Relaxed crystal structures

Li2AgNbO4 (Pmn21), relaxed in r2SCAN:
{"group": "Pmn2_1", "cell": {"a": 6.935, "b": 5.553, "c": 5.325}, "sites": [["Li", "4b", 0.251, 0.3373, 0.985], ["Ag", "2a", 0.5, 0.8071, -0.0067], ["Nb", "2a", 0, 0.8179, -0.0108], ["O", "4b", 0.2125, 0.6647, 0.8512], ["O", "2a", 0, 0.1491, 0.9245], ["O", "2a", 0.5, 0.2285, 0.8337]]}

NaLi2NbO4 (I-42m), relaxed in r2SCAN:
{"group": "I-42m", "cell": {"a": 5.172, "c": 7.078}, "sites": [["Nb", "2a", 0, 0, 0], ["Na", "2b", 0, 0, 0.5], ["Li", "4d", 0, 0.5, 0.25], ["O", "8i", 0.2112, 0.2112, 0.1452]]}

NaLi2NbO4 (P21/m), relaxed in r2SCAN:
{"group": "P2_1/m", "cell": {"a": 5.512, "b": 7.2, "c": 5.147, "beta": 93.21}, "sites": [["Nb", "2e", 0.8143, 0.25, 0.1812], ["Na", "2e", 0.2104, 0.25, 0.7556], ["Li", "4f", 0.3231, 0.002, 0.3226], ["O", "2e", 0.1484, 0.25, 0.2616], ["O", "2e", 0.7843, 0.25, 0.8197], ["O", "4f", 0.6693, 0.0382, 0.3004]]}

Li2AgNbO4 (Cmcm), relaxed in r2SCAN:
{"group": "Cmcm", "cell": {"a": 7.487, "b": 8.019, "c": 7.026}, "sites": [["Li", "8e", 0.1746, 0, 0], ["Ag", "4c", 0, 0.2865, 0.25], ["Nb", "4c", 0, 0.6825, 0.25], ["O", "8f", 0, 0.1788, 0.5396], ["O", "8g", 0.2016, 0.5467, 0.25]]}

Li2CuNbO4 (Cmcm), no spin, relaxed in r2SCAN:
{"group": "Cmcm", "cell": {"a": 7.695, "b": 7.753, "c": 6.646}, "sites": [["Nb", "4c", 0, 0.1661, 0.25], ["Cu", "4c", 0, 0.7386, 0.25], ["Li", "8e", 0.3244, 0, 0], ["O", "8g", 0.1926, 0.0256, 0.25], ["O", "8f", 0, 0.3093, 0.0227]]}

NaLi2NbO4 (Pc), no spin, relaxed in r2SCAN:
{"group": "Pn", "cell": {"a": 6.625, "b": 5.933, "c": 5.113, "beta": 89.8}, "sites": [["Na", "2a", 0.246, 0.3514, 0.99], ["Li", "2a", 0.7544, 0.3234, 1.0066], ["Li", "2a", 0.502, 0.8313, 1.0077], ["Nb", "2a", 0.0003, 0.8454, 1.0117], ["O", "2a", 0.2356, 0.7147, 0.8867], ["O", "2a", 0.7737, 0.6671, 0.9412], ["O", "2a", 0.9786, 0.1373, 0.8881], ["O", "2a", 0.5211, 0.1471, 0.8724]]}

Li3NbO4 (I-42m), no spin, relaxed in r2SCAN:
{"group": "I-42m", "cell": {"a": 4.51, "c": 8.903}, "sites": [["Nb", "2a", 0, 0, 0], ["Li", "2b", 0, 0, 0.5], ["Li", "4d", 0, 0.5, 0.25], ["O", "8i", 0.2377, 0.2377, 0.1199]]}

Li3NbO4 (Imma), relaxed in r2SCAN:
{"group": "Imma", "cell": {"a": 7.603, "b": 6.474, "c": 7.65}, "sites": [["Nb", "4e", 0, 0.25, 0.1794], ["Li", "4e", 0, 0.25, 0.8101], ["Li", "8f", 0.3281, 0, 0], ["O", "8i", 0.1867, 0.25, 0.0242], ["O", "8h", 0, 0.0077, 0.309]]}
